Relaxed point defects in AgZn3InS5 (P1)

Each is one defect in a periodic cell, named by the atoms that it adds and removes. Nearby atoms may have rearranged, and its site needn't be the most stable one. Unless it was free, the lattice is the bulk crystal's, which may come from another functional.

One interstitial In atom (Ag8In9S40Zn24, charge +3), loosely relaxed in r2SCAN:
81
Lattice="-6.4242 3.4016 9.8259 6.4424 3.406 9.8244 0.0142 13.5775 0.0135" pbc="T T T"
Zn -0.036 3.398 1.988
S -0.764 5.586 2.098
Zn -0.024 10.115 2.063
S -0.704 12.342 2.119
S -0.833 2.21 3.874
S 2.306 6.845 3.882
S -0.85 8.972 3.906
S 2.375 13.634 3.904
Zn -0.021 6.769 3.958
Zn 0.048 13.558 3.958
S 2.352 3.23 5.832
Zn 0.076 3.375 5.765
S -0.701 5.56 5.826
Zn 0.031 10.04 5.787
S 2.342 10.018 5.834
Ag -3.217 5.548 5.893
Ag 3.248 5.592 5.897
S -0.751 12.346 5.858
Ag 3.209 12.356 5.929
Ag -2.254 14.422 5.927
S -0.87 9.09 7.69
S -0.817 15.875 7.699
Zn 3.168 9.035 7.752
Zn 3.181 15.889 7.763
In 0.002 6.783 7.855
Zn -3.161 8.969 7.878
In 0.109 13.537 7.911
Zn -3.161 16.108 7.856
S -3.978 6.81 7.979
S 2.463 6.832 7.98
S -4.037 13.621 8.032
S 2.56 13.634 8.012
S -3.931 3.482 9.742
S 2.534 3.468 9.696
S -3.891 10.22 9.696
S 2.529 10.24 9.673
Ag 0.029 3.426 9.84
Zn 3.232 5.702 9.83
Ag -6.399 10.134 9.808
Ag 0.02 10.155 9.803
Ag 6.427 16.959 9.821
Zn -3.226 5.721 9.875
S -0.906 5.765 9.92
S 5.547 5.762 9.938
Zn -3.164 12.395 9.897
Zn 3.206 12.433 9.891
S -0.857 12.555 9.943
S 5.536 12.51 9.991
In 3.221 9.077 11.726
In 3.3 15.772 11.659
S -4.099 6.707 11.823
S 2.31 6.724 11.771
Zn -0.085 6.769 11.835
In -3.214 9.05 11.779
S -4.078 13.47 11.788
S 2.338 13.481 11.837
In -3.213 15.813 11.774
S -0.75 8.982 11.905
Zn -0.047 13.533 11.887
S -0.746 15.749 11.911
S 2.317 17.062 13.612
S -0.884 5.632 13.717
Zn 3.255 5.819 13.661
S 2.33 10.244 13.7
Zn 3.275 12.345 13.692
S -0.896 12.351 13.695
Zn -0.139 17.046 13.694
Zn -3.245 5.645 13.774
Zn -0.011 10.169 13.754
Zn -3.263 12.388 13.777
Zn 0.011 6.731 15.589
S -0.652 8.96 15.637
Zn -0.107 13.315 15.615
S 2.341 6.569 15.651
S 2.324 13.255 15.68
S -0.4 15.744 15.682
In 2.307 15.679 15.725
S -0.904 19.356 17.516
S -0.914 12.471 17.555
In -0.01 10.173 17.687
In -0.163 17.08 17.822

One interstitial In atom (Ag8In9S40Zn24, charge +1), loosely relaxed in r2SCAN:
81
Lattice="-6.4242 3.4016 9.8259 6.4424 3.406 9.8244 0.0142 13.5775 0.0135" pbc="T T T"
Zn -0.038 3.386 2.045
S -0.648 12.452 2.033
S -0.73 5.602 2.105
Zn -0.007 10.19 2.077
S 2.453 13.707 3.84
S -0.851 2.225 3.905
S 2.364 6.845 3.883
S -0.807 8.972 3.935
Zn 0.143 13.688 3.889
Zn 0.038 6.766 3.961
In -2.248 11.596 4.648
S 2.345 3.244 5.84
Zn 0.05 3.331 5.788
S -0.65 5.575 5.835
Ag -3.171 5.613 5.938
Ag 3.263 5.596 5.932
Zn 0.203 10.001 5.863
S 2.471 9.966 5.86
S -0.195 12.406 5.898
Ag 3.09 12.409 5.95
S -0.873 9.108 7.7
S -0.866 15.939 7.706
Zn -3.204 9.027 7.84
Zn 3.244 9.025 7.808
Zn -3.191 15.877 7.757
Zn 3.241 15.919 7.765
In 0.017 6.802 7.875
S -3.932 6.834 8.035
S 2.481 6.845 8.014
In 0.074 13.709 7.994
S -3.996 13.7 8.076
S 2.546 13.71 8.071
Ag -6.334 3.481 9.741
S -3.83 3.484 9.673
S 2.56 3.505 9.682
S -3.844 10.279 9.707
S 2.562 10.267 9.684
Ag 0.039 3.415 9.813
Ag -6.351 10.199 9.838
Ag 0.042 10.196 9.799
Zn -3.177 5.703 9.896
Zn 3.242 5.724 9.881
S 5.564 5.816 9.943
Zn -3.205 12.502 9.891
Zn 3.248 12.471 9.884
S -0.855 5.799 9.955
S -0.875 12.581 9.957
S 5.571 12.568 10.005
In 3.25 9.078 11.729
In -3.175 15.851 11.723
In 3.25 15.863 11.711
S -4.08 6.736 11.823
S 2.369 6.747 11.822
In -3.178 9.068 11.755
S 2.339 13.489 11.808
Zn -0.01 6.804 11.862
S -0.715 9.018 11.918
S -4.06 13.511 11.857
Zn -0.036 13.567 11.885
S -0.718 15.787 11.933
S 2.24 17.194 13.6
S -0.852 5.691 13.733
S 2.361 10.234 13.701
S -0.839 12.39 13.72
Zn 3.208 12.356 13.743
Zn -3.19 5.716 13.777
Zn 3.235 5.71 13.788
Zn 0.018 10.203 13.781
Zn -3.183 12.384 13.771
Zn -0.12 17.062 13.773
Zn 0.079 6.774 15.602
Zn -0.11 13.477 15.644
S 2.376 6.658 15.675
S -0.637 9.01 15.666
S 2.231 13.221 15.737
S -0.724 15.809 15.708
Ag 1.977 15.793 15.827
S -0.86 19.387 17.514
S -0.867 12.517 17.59
In 0.048 10.23 17.701
In -0.067 17.099 17.799

One interstitial In atom (Ag8In9S40Zn24, charge +2, atomic moments summing to 0.7 μB), loosely relaxed in r2SCAN:
81
Lattice="-6.4242 3.4016 9.8259 6.4424 3.406 9.8244 0.0142 13.5775 0.0135" pbc="T T T"
Zn -0.045 3.395 1.98
S -0.76 5.594 2.088
Zn -0.045 10.13 2.067
S -0.734 12.353 2.109
S -0.844 2.212 3.862
S 2.303 6.845 3.889
S -0.865 8.974 3.909
Zn 0.061 13.57 3.93
S 2.383 13.638 3.908
Zn -0.026 6.775 3.956
S 2.335 3.232 5.812
Zn 0.053 3.367 5.758
S -0.708 5.564 5.826
Zn 0.038 10.029 5.795
Ag -3.232 5.553 5.896
Ag 3.253 5.585 5.902
S 2.346 10.028 5.853
S -0.604 12.347 5.856
Ag 3.315 12.355 5.916
Ag -2.241 14.355 5.91
S -0.896 9.09 7.695
S -0.861 15.868 7.679
Zn 3.202 15.88 7.724
Zn -3.198 8.971 7.849
Zn 3.163 9.041 7.763
In -0.004 6.79 7.854
In 0.124 13.56 7.931
Zn -3.244 15.976 7.892
S -3.971 6.795 8.005
S 2.457 6.837 7.974
S 2.571 13.637 8.008
S -4.079 13.732 8.205
S 2.526 3.466 9.63
S -3.874 10.254 9.686
S 2.523 10.255 9.669
S -3.918 3.508 9.759
Zn 3.216 5.693 9.823
Ag -6.385 10.151 9.798
Ag 0.013 10.154 9.803
Ag 0.031 16.97 9.833
Zn -3.214 5.723 9.9
S -0.894 5.759 9.921
S 5.535 5.762 9.93
Zn 3.205 12.449 9.896
Zn -3.191 12.454 9.945
S -0.866 12.554 9.948
S 5.527 12.518 9.993
In 3.265 15.815 11.639
In 3.223 9.071 11.703
S -4.1 6.721 11.835
S 2.314 6.736 11.756
Zn -0.077 6.77 11.837
In -3.224 9.068 11.769
S 2.338 13.498 11.841
In -3.225 15.812 11.774
S -0.76 8.983 11.907
S -4.095 13.471 11.873
Zn -0.048 13.534 11.888
S -0.76 15.745 11.909
S 2.274 17.133 13.489
S -0.876 5.631 13.716
Zn 3.22 5.76 13.652
S 2.335 10.224 13.672
Zn 3.252 12.343 13.705
S -0.893 12.354 13.703
Zn -0.099 17.034 13.7
Zn -3.231 5.64 13.77
Zn -0.006 10.176 13.755
Zn -3.248 12.384 13.819
Zn 0.038 6.724 15.589
S -0.647 8.962 15.638
Zn -0.112 13.357 15.622
S 2.357 6.561 15.657
S 2.248 13.118 15.673
In 2.501 15.602 15.732
S -0.436 15.752 15.679
S -0.894 19.35 17.51
S -0.928 12.474 17.561
In -0.001 10.183 17.686
In -0.131 17.068 17.808
Ag 0.019 20.363 19.639

S in place of one Ag atom (Ag7In8S41Zn24, charge +1), relaxed in r2SCAN:
80
Lattice="-6.4242 3.4016 9.8259 6.4424 3.406 9.8244 0.0142 13.5775 0.0135" pbc="T T T"
Zn -0.068 3.418 2.052
S -0.796 5.622 2.096
Zn -0.054 10.188 2.068
S -0.739 12.417 2.124
S -0.819 2.261 3.934
Zn 0.024 6.884 3.885
S 2.321 6.903 3.851
S -0.898 9.031 3.909
S 2.346 13.747 3.917
Zn -0.005 13.622 3.98
Zn -0.029 3.457 5.783
S -0.64 5.666 5.81
Zn 0.009 10.13 5.793
S 2.316 10.051 5.846
S -0.66 12.391 5.841
S 2.567 3.295 5.877
Ag -3.176 5.623 5.905
Ag -3.19 12.379 5.94
Ag 3.248 12.392 5.912
S 3.558 5.149 6.429
Zn -3.267 9.088 7.749
S -0.937 9.154 7.689
S -0.805 15.945 7.682
Zn 3.172 9.149 7.769
Zn -3.162 15.875 7.795
In -0.033 6.88 7.88
In 0.008 13.612 7.88
Zn 3.3 15.8 7.896
S -4.013 6.862 7.984
S 2.483 13.648 8.014
S -3.919 13.676 8.015
S 2.4 6.992 8.169
S -3.847 3.496 9.7
S 2.556 3.489 9.711
S -3.919 10.304 9.655
S 2.538 10.315 9.718
Ag 0.026 3.424 9.817
Ag 0.015 10.217 9.783
Ag -6.343 16.973 9.841
Zn -3.226 5.73 9.86
Zn 3.197 5.723 9.92
S -0.899 5.801 9.931
Zn -3.222 12.52 9.89
Zn 3.226 12.523 9.906
S 5.532 5.764 9.975
S -0.89 12.604 9.954
S 5.558 12.583 9.968
In -3.262 9.151 11.724
S -4.104 6.771 11.807
Zn -0.018 6.788 11.844
In 3.176 9.101 11.771
S -4.093 13.559 11.844
In -3.201 15.897 11.793
In 3.235 15.88 11.796
S 2.355 6.732 11.889
S -0.786 8.99 11.879
S 2.342 13.536 11.85
Zn -0.043 13.577 11.885
S -0.73 15.801 11.939
Zn -3.139 5.676 13.65
S -0.813 5.609 13.7
Zn -0.102 10.254 13.666
S 2.243 10.281 13.733
S -0.894 12.427 13.737
S 2.368 17.093 13.741
Zn 3.243 5.664 13.832
Zn -3.264 12.439 13.79
Zn 3.187 12.434 13.8
Zn 0.032 16.978 13.789
Zn 0.089 6.554 15.635
Zn 0.032 13.517 15.612
S 2.372 6.663 15.705
S -0.775 8.844 15.654
S 2.329 13.44 15.665
S -0.648 15.772 15.669
S -0.916 12.499 17.492
S -0.813 19.266 17.575
In 0.06 16.959 17.722
In -0.031 10.237 17.77
Ag -0.001 13.577 19.606

S in place of one Zn atom (Ag8In8S41Zn23, charge +2), loosely relaxed in r2SCAN:
80
Lattice="-6.4242 3.4016 9.8259 6.4424 3.406 9.8244 0.0142 13.5775 0.0135" pbc="T T T"
Ag 0.012 6.738 0.014
Zn -0.1 3.373 2.028
Zn -0.033 10.109 2.049
S -0.722 12.324 2.059
S -0.764 5.592 2.154
S -0.98 2.05 3.707
S 2.318 6.861 3.92
S -0.871 9.009 3.925
Zn -0.016 13.542 3.895
S 2.325 13.669 3.914
Zn -0.019 6.829 3.987
Zn 0.024 10.117 5.796
S -0.677 12.386 5.812
S 0.25 3.307 5.917
Ag -3.228 5.644 5.933
S 2.325 10.015 5.875
Ag 3.263 12.339 5.896
Ag -3.212 12.373 5.931
S 2.334 3.215 6.01
Ag 3.242 5.645 5.955
S -0.771 5.772 5.953
S -0.615 16.04 7.603
S -0.902 9.232 7.741
Zn -3.233 9.106 7.788
Zn 3.222 9.083 7.777
In 0.124 13.492 7.832
Zn -3.437 15.926 7.767
S -3.97 6.89 8.025
S 2.467 6.866 8.037
In 0.005 6.977 7.986
S 2.557 13.624 8.014
S -3.918 13.691 8.007
Zn 3.31 15.8 8.019
S -3.817 3.499 9.712
S -3.891 10.302 9.711
S 2.55 10.264 9.709
Ag -6.36 3.405 9.803
S 2.565 3.494 9.774
Ag 0.053 3.488 9.863
Zn 3.24 5.734 9.906
Zn -3.237 5.758 9.89
S 5.562 5.778 9.913
Ag 0.026 10.301 9.856
Zn -3.22 12.519 9.889
Zn 3.265 12.464 9.913
S 5.589 12.55 9.933
S -0.882 12.695 9.919
S -0.907 5.824 9.971
S 2.311 6.744 11.834
In -3.218 9.119 11.762
In 3.213 9.085 11.774
S 2.365 13.505 11.847
In -3.203 15.841 11.796
In 3.254 15.847 11.842
S -4.127 6.764 11.853
Zn -0.062 6.823 11.894
S -0.752 9.042 11.928
S -4.072 13.504 11.861
Zn -0.011 13.582 11.9
S -0.733 15.807 11.916
Zn -3.225 5.605 13.668
S -0.9 5.647 13.75
S 2.325 10.287 13.724
S -0.864 12.424 13.732
S 2.302 17.06 13.748
Zn 3.17 5.62 13.75
Zn -0.02 10.241 13.786
Zn -3.217 12.434 13.83
Zn 3.215 12.443 13.822
Zn -0.032 17.012 13.789
S 2.342 6.693 15.629
Zn 0.022 6.755 15.613
Zn 0.04 13.517 15.62
S -0.686 8.985 15.658
S 2.344 13.429 15.695
S -0.649 15.77 15.656
S -0.879 12.535 17.524
S -0.837 19.308 17.532
In 0.001 10.25 17.688
In 0.032 16.986 17.688

S in place of one Zn atom (Ag8In8S41Zn23, charge +1, atomic moments summing to 0.7 μB), relaxed in r2SCAN:
80
Lattice="-6.4242 3.4016 9.8259 6.4424 3.406 9.8244 0.0142 13.5775 0.0135" pbc="T T T"
Zn -0.106 3.39 2.024
Zn -0.039 10.129 2.045
S -0.763 5.616 2.13
S -0.72 12.335 2.061
S -1.047 2.049 3.621
S 2.303 6.883 3.904
S -0.875 9.032 3.913
Zn -0.045 13.58 3.903
S 2.306 13.697 3.912
Zn -0.05 6.838 4.005
Zn 0.015 10.127 5.795
S -0.664 12.393 5.824
S 0.34 2.962 5.923
Ag -3.242 5.671 5.937
S -0.766 5.728 5.886
Ag 3.237 5.688 5.95
S 2.323 10.023 5.871
Ag -3.193 12.377 5.928
Ag 3.241 12.362 5.889
S 2.455 3.247 6.048
S -0.899 9.223 7.734
S -0.577 15.961 7.699
Zn -3.224 9.11 7.784
Zn 3.197 9.082 7.781
Zn -3.42 15.921 7.766
In -0.026 6.931 7.876
In 0.108 13.492 7.871
S -3.98 6.906 8.038
S 2.444 6.881 8.04
S 2.558 13.621 8.025
S -3.9 13.684 8.019
Zn 3.342 15.793 8.003
S -3.809 3.507 9.708
S -3.889 10.303 9.71
S 2.556 10.273 9.716
Ag -6.353 3.445 9.828
S 2.58 3.495 9.768
Ag 0.065 3.526 9.913
Zn 3.232 5.74 9.895
Zn -3.233 5.772 9.901
S -0.909 5.847 9.935
S 5.557 5.807 9.889
Ag 0.041 10.24 9.851
Zn -3.203 12.515 9.908
Zn 3.266 12.471 9.915
S 5.593 12.551 9.935
S -0.871 12.636 9.954
S 2.287 6.754 11.817
In -3.242 9.109 11.767
In 3.216 9.084 11.777
S 2.364 13.519 11.847
In -3.214 15.864 11.805
In 3.259 15.866 11.839
S -4.125 6.751 11.881
Zn -0.082 6.823 11.866
S -0.775 9.038 11.933
S -4.075 13.52 11.86
Zn -0.013 13.58 11.902
S -0.745 15.802 11.927
S -0.887 5.643 13.739
Zn 3.14 5.627 13.73
S 2.312 10.301 13.707
S -0.867 12.43 13.738
S 2.291 17.055 13.75
Zn -3.226 5.642 13.781
Zn -0.027 10.243 13.776
Zn -3.221 12.438 13.826
Zn 3.215 12.448 13.818
Zn -0.035 17.008 13.792
Zn 0.033 6.745 15.612
S 2.351 6.686 15.634
S -0.681 8.982 15.644
Zn 0.035 13.524 15.624
S 2.34 13.435 15.693
S -0.659 15.776 15.667
S -0.899 12.537 17.512
S -0.795 19.306 17.556
In -0.003 10.257 17.664
In 0.051 16.983 17.698
Ag 0.032 13.544 19.636

S in place of one In atom (Ag8In7S41Zn24, charge +1), loosely relaxed in r2SCAN:
80
Lattice="-6.4242 3.4016 9.8259 6.4424 3.406 9.8244 0.0142 13.5775 0.0135" pbc="T T T"
Zn -0.04 3.241 2.054
S -0.755 5.522 2.083
Zn -0.06 10.195 2.066
S -0.745 12.406 2.121
S -0.915 2.189 3.936
Zn -0.159 6.775 3.908
S -0.829 8.998 3.929
Zn -0.003 13.594 3.989
S 2.34 13.619 3.984
Zn 0.016 3.316 5.782
S -0.632 5.604 5.829
Ag 3.211 5.61 5.808
Zn 0.049 10.118 5.825
S 2.322 3.25 5.865
Ag -3.187 5.605 5.943
S 2.358 9.919 5.853
Ag -3.168 12.409 5.904
S -0.643 12.356 5.867
Ag 3.24 12.293 5.98
Zn -3.165 8.944 7.716
S -0.869 9.139 7.741
S -0.872 15.913 7.707
Zn 3.262 9.069 7.804
Zn -3.205 15.846 7.766
Zn 3.217 15.874 7.781
In 0.012 6.832 7.895
S 2.489 6.859 7.948
In 0.037 13.634 7.873
S -3.95 13.628 8.023
S 2.504 13.651 8.025
S -3.979 6.836 8.055
S -3.886 3.451 9.678
S 2.526 3.48 9.696
S 2.561 10.285 9.698
Ag -6.406 3.416 9.806
Ag -0.001 3.44 9.802
Zn 3.166 5.712 9.857
S -0.916 5.822 9.948
S 5.49 5.781 9.923
Ag -6.32 10.172 9.881
Ag 0.054 10.208 9.877
Zn 3.253 12.516 9.9
Zn -3.265 5.687 9.954
S -3.783 10.353 9.955
S -0.834 12.617 9.97
S 5.597 12.558 9.967
Zn -3.137 12.693 9.951
S -3.268 9.325 11.712
S 2.281 6.755 11.826
In 3.215 9.07 11.754
In 3.231 15.902 11.77
In -3.203 15.952 11.795
S -4.178 6.52 11.888
Zn -0.134 6.836 11.883
S -0.769 9.128 11.939
S 2.392 13.53 11.872
S -4.083 13.585 11.883
Zn 0.015 13.63 11.891
S -0.735 15.828 11.947
S -3.975 10.281 13.403
S -0.883 5.649 13.742
S 2.361 10.288 13.718
S 2.334 17.077 13.726
Zn -3.26 5.628 13.811
Zn 3.176 5.658 13.799
Zn 0.016 10.267 13.81
S -0.788 12.468 13.76
Zn 3.231 12.451 13.837
Zn -3.105 12.561 13.762
Zn -0.006 17.042 13.8
Zn 0.02 6.745 15.624
S 2.333 6.654 15.689
S -0.676 9.016 15.653
S 2.376 13.44 15.748
Zn 0.063 13.568 15.676
S -0.649 15.795 15.682
S -0.874 19.324 17.54
S -0.821 12.553 17.582
In -0.009 10.22 17.712
In 0.014 17.039 17.714

Ag in place of one S atom (Ag9In8S39Zn24, charge +1), relaxed in r2SCAN:
80
Lattice="-6.4242 3.4016 9.8259 6.4424 3.406 9.8244 0.0142 13.5775 0.0135" pbc="T T T"
Zn -0.034 3.396 2.126
Zn -0.121 10.248 2.065
S -0.955 12.418 2.088
S -0.739 5.613 2.152
S -0.869 9.035 3.928
Zn -0.085 13.577 3.903
S 2.286 13.681 3.894
S -0.871 2.221 3.959
Zn -0.004 6.853 3.996
S 2.346 6.855 3.969
Zn 0.014 10.124 5.819
Ag -3.239 12.422 5.829
S -0.695 12.373 5.824
S 2.321 3.195 5.917
Zn -0.032 3.302 5.861
Ag -3.195 5.628 5.935
S -0.643 5.576 5.869
S 2.326 9.984 5.891
Ag 3.232 12.345 5.853
Ag 3.282 5.542 6.017
Zn 3.378 15.299 7.297
S -0.889 9.122 7.736
Zn -3.228 9.093 7.809
Zn 3.234 9.101 7.8
In -0.066 6.818 7.923
In -0.082 13.585 7.875
Zn -3.189 15.882 7.859
S -0.818 15.95 7.854
S 2.404 13.444 8.031
S -3.909 13.652 8.013
S 2.446 6.831 8.067
S -3.925 6.866 8.067
Ag 2.774 3.902 8.775
S -3.945 3.484 9.734
S -3.885 10.285 9.742
Ag -6.407 10.184 9.839
Ag 0.038 10.204 9.84
S 2.567 10.236 9.759
Zn -3.185 5.674 9.916
Zn -3.227 12.517 9.92
Ag 6.402 16.938 9.87
S -0.824 5.673 9.992
S 5.552 5.811 9.989
Zn 3.224 12.473 9.987
S -0.895 12.577 9.98
S 5.556 12.575 9.97
Ag 0.404 16.893 9.994
Zn 3.31 6.187 10.07
In 2.96 16.142 11.321
In -3.218 9.112 11.801
S 2.353 13.623 11.828
In -3.217 15.861 11.789
S -4.075 6.743 11.862
Zn -0.098 6.788 11.905
In 3.235 9.176 11.883
S -4.129 13.53 11.874
Zn 0 13.565 11.891
S 2.312 6.825 11.993
S -0.749 9.009 11.958
S -0.745 15.8 11.965
S 2.347 17.075 13.606
S -0.863 12.426 13.748
Zn -3.216 5.643 13.77
S -0.866 5.626 13.78
Zn -0.014 10.241 13.809
S 2.328 10.392 13.783
Zn -3.223 12.432 13.816
Zn 3.212 12.574 13.806
Zn 0.041 17.017 13.821
Zn 3.211 5.606 13.889
Zn 0.074 6.739 15.641
Zn 0.032 13.526 15.633
S 2.375 6.649 15.747
S -0.631 8.984 15.703
S 2.335 13.455 15.736
S -0.662 15.787 15.684
S -0.869 12.516 17.547
S -0.882 19.256 17.528
In 0.057 10.243 17.721
In 0.079 16.954 17.736

Ag in place of one S atom (Ag9In8S39Zn24, charge +3), loosely relaxed in r2SCAN:
80
Lattice="-6.4242 3.4016 9.8259 6.4424 3.406 9.8244 0.0142 13.5775 0.0135" pbc="T T T"
Ag 0.146 7.114 0.351
Zn 0.03 3.385 2.114
S -0.702 5.599 2.114
Zn 0.002 10.242 2.098
S -0.714 12.454 2.055
S -0.871 2.228 3.915
S 2.376 6.889 3.882
S -0.822 9.011 3.888
S 2.319 13.697 3.857
Zn 0.04 6.823 3.968
Zn -0.021 13.625 3.954
Zn 0.034 3.306 5.8
S -0.674 5.549 5.776
Zn -0.034 10.147 5.772
S -0.654 12.389 5.837
S 2.336 3.232 5.866
Ag -3.191 5.564 5.894
Ag 3.199 5.586 5.889
S 2.319 10.057 5.871
Ag 3.096 12.49 5.885
Ag -3.169 12.412 5.95
S -0.867 9.059 7.685
S -0.873 15.933 7.729
Zn -3.218 9.077 7.819
Zn -3.187 15.891 7.784
Zn 3.214 15.902 7.792
In -0.099 6.691 7.853
Zn 2.444 9.003 7.853
Ag 4.51 11.033 7.867
In -0.028 13.635 7.885
S -3.866 6.821 8.044
S 2.402 6.78 8
S -3.879 13.668 8.048
S 2.458 13.697 8.03
S -3.902 3.498 9.696
S 2.552 3.484 9.717
Ag 0.178 10.121 9.717
S -3.871 10.271 9.705
S 2.771 10.312 9.721
Zn -3.135 5.684 9.947
Zn 3.143 5.702 9.911
Zn -3.148 12.49 9.906
S 5.54 12.726 9.934
Ag 0.052 16.921 9.859
S -0.837 5.744 9.995
S 5.477 5.971 9.982
S -0.816 12.5 9.955
Zn 3.17 12.699 9.957
In 3.285 9.027 11.844
In -3.151 9.08 11.768
In -3.224 15.866 11.762
In 3.25 15.912 11.801
S -4.044 6.741 11.852
S 2.346 6.728 11.866
Zn -0.033 6.808 11.89
S -0.677 9.044 11.912
S -4.056 13.506 11.856
Zn -0.056 13.536 11.874
S 2.339 13.559 11.922
S -0.761 15.744 11.96
S -0.877 5.595 13.707
S 2.374 10.3 13.72
Zn 0.01 17.031 13.696
Zn -3.226 5.661 13.817
Zn 3.223 5.653 13.831
Zn 0.06 10.222 13.789
Zn -3.217 12.437 13.817
S -0.845 12.404 13.802
Zn 3.289 12.428 13.802
S 2.328 17.072 13.762
Zn 0.286 13.756 15.249
Zn 0.028 6.692 15.535
S -0.695 8.957 15.627
S 2.325 6.634 15.696
S 2.437 13.423 15.701
S -0.681 15.75 15.794
S -0.866 19.388 17.518
In 0.142 17.17 17.736
In 0.312 9.415 17.762
Ag 0.017 7.014 19.575

Ag in place of one S atom (Ag9In8S39Zn24, charge -1), relaxed in r2SCAN:
80
Lattice="-6.4242 3.4016 9.8259 6.4424 3.406 9.8244 0.0142 13.5775 0.0135" pbc="T T T"
Ag 0 6.823 0.033
Ag 0.124 13.593 0.216
Zn -0.106 3.316 2.046
S -0.758 5.568 2.125
Zn 0.001 10.185 2.146
S -0.644 12.346 2.27
S -0.902 2.185 3.923
S 2.325 6.872 3.916
S 2.405 13.691 3.911
Zn -0.017 6.796 3.982
S -0.862 8.976 3.966
Zn 0.059 13.586 4.026
S 2.283 3.296 5.632
Zn -0.036 3.317 5.774
S -0.709 5.576 5.847
Zn 0.009 10.135 5.835
S 2.326 10.123 5.823
S -0.663 12.403 5.918
Ag -3.24 5.559 6
Ag 3.22 5.61 6.022
Ag -3.203 12.392 5.963
Ag 3.274 12.458 5.971
Zn 2.996 15.769 7.47
S -0.917 9.136 7.737
Zn -3.245 9.067 7.812
Zn 3.229 9.269 7.75
Zn -3.137 15.885 7.842
S -0.756 15.994 7.824
In -0.029 6.842 7.864
S 2.425 7.118 7.896
S -3.996 6.861 8.05
In -0.025 13.628 7.953
S 2.449 13.638 8.083
S -3.942 13.682 8.076
Ag 1.113 3.814 9.097
Ag 3.83 3.583 9.368
S -3.846 3.466 9.744
Zn 2.764 5.796 9.742
S -3.893 10.283 9.728
S 2.572 10.325 9.739
Ag 0.047 10.192 9.836
Zn -3.146 5.681 9.858
S -0.807 5.688 9.931
S 5.392 5.79 9.942
Zn -3.201 12.503 9.922
S -0.883 12.575 10.011
Zn 3.224 12.559 10.025
S 5.565 12.618 10.019
In 3.118 15.865 11.606
S -4.113 6.73 11.769
In -3.238 9.084 11.779
In 3.209 9.08 11.78
In -3.109 15.84 11.822
S 2.317 6.74 11.86
Zn -0.058 6.768 11.87
S -4.037 13.5 11.886
S -0.655 15.829 11.88
S -0.767 8.994 11.95
S 2.303 13.373 11.981
Zn -0.025 13.592 11.952
S -0.842 5.624 13.747
Zn -3.181 5.654 13.667
Zn 3.164 5.569 13.836
Zn -0.007 10.21 13.812
S 2.331 10.211 13.776
Zn -3.206 12.427 13.842
S -0.855 12.402 13.803
Zn 0.031 16.979 13.791
S 2.334 17.03 13.789
Zn 3.208 12.383 13.87
Zn 0.027 6.74 15.649
S 2.343 6.599 15.739
S -0.672 8.983 15.696
S 2.359 13.421 15.735
Zn 0.058 13.538 15.672
S -0.635 15.798 15.73
S -0.991 19.319 17.534
S -0.865 12.539 17.566
In -0.036 10.213 17.751
In 0.021 17.049 17.775

Ag in place of one S atom (Ag9In8S39Zn24, charge -3), loosely relaxed in r2SCAN:
80
Lattice="-6.4242 3.4016 9.8259 6.4424 3.406 9.8244 0.0142 13.5775 0.0135" pbc="T T T"
Ag 0.103 7.264 0.68
Zn -0.067 3.3 1.986
S -0.713 12.523 2.134
S -0.802 5.539 2.192
Zn -0.051 10.303 2.208
S -0.869 2.274 3.938
S 2.312 6.891 3.93
S 2.332 13.694 3.908
Zn -0.018 6.817 4.011
S -0.87 9.021 3.981
Zn -0.009 13.678 4.006
Zn 0.074 3.373 5.806
S 2.377 3.257 5.874
S -0.657 5.603 5.881
S 2.265 10.033 5.882
Zn -0.021 10.158 5.864
S -0.697 12.422 5.856
Ag -3.2 5.592 5.953
Ag 3.26 5.662 6.011
Ag 3.175 12.384 6.011
Ag -3.251 12.455 5.952
S -0.975 9.153 7.726
Zn 3.395 15.824 7.735
S -0.914 15.937 7.664
Zn -3.336 9.043 7.784
Zn 3.414 9.26 7.795
Zn -3.277 15.862 7.78
In 0.029 6.882 7.913
In -0.024 13.654 7.899
S -3.86 6.823 8.036
S -4.002 13.672 8.045
S 2.498 7.029 8.052
S 2.428 13.675 8.071
S 2.62 3.508 9.626
S -3.92 3.505 9.694
Ag 0.11 3.468 9.661
S -3.932 10.296 9.745
Zn 3.296 5.756 9.825
Ag -0.011 10.201 9.801
S 2.484 10.334 9.758
Zn -3.179 5.715 9.891
S 5.599 5.742 9.892
Zn -3.232 12.535 9.864
S -0.845 5.803 9.982
Zn 3.141 12.535 9.98
S -0.901 12.59 9.96
S 5.396 12.866 10.176
S -0.747 15.823 11.737
In 3.268 15.911 11.718
S 2.372 6.725 11.828
In -3.191 9.076 11.791
In 3.161 9.111 11.773
In -3.226 15.911 11.755
S -4.106 6.71 11.853
Zn -0.006 6.841 11.87
S -0.696 9.051 11.945
S -4.09 13.548 11.887
Zn -0.099 13.592 11.896
S 2.279 13.597 11.911
Zn 0.006 17.138 13.532
S -0.864 5.708 13.687
S -0.886 12.364 13.737
S 2.348 17.102 13.658
Zn -3.216 5.673 13.798
Zn 3.212 5.674 13.809
S 2.335 10.305 13.757
Zn 3.223 12.453 13.8
Zn -0.015 10.139 13.896
Zn -3.257 12.46 13.853
S -0.801 15.891 15.232
Zn 0.067 13.768 15.331
S 2.345 13.47 15.649
S 2.328 6.65 15.671
S -0.643 8.913 15.737
Zn -0.018 6.639 15.752
S -0.788 18.904 17.459
In -0.03 10.604 17.643
In 0.127 15.874 17.663
Ag -0.575 13.237 17.769
Ag -0.061 6.713 19.367
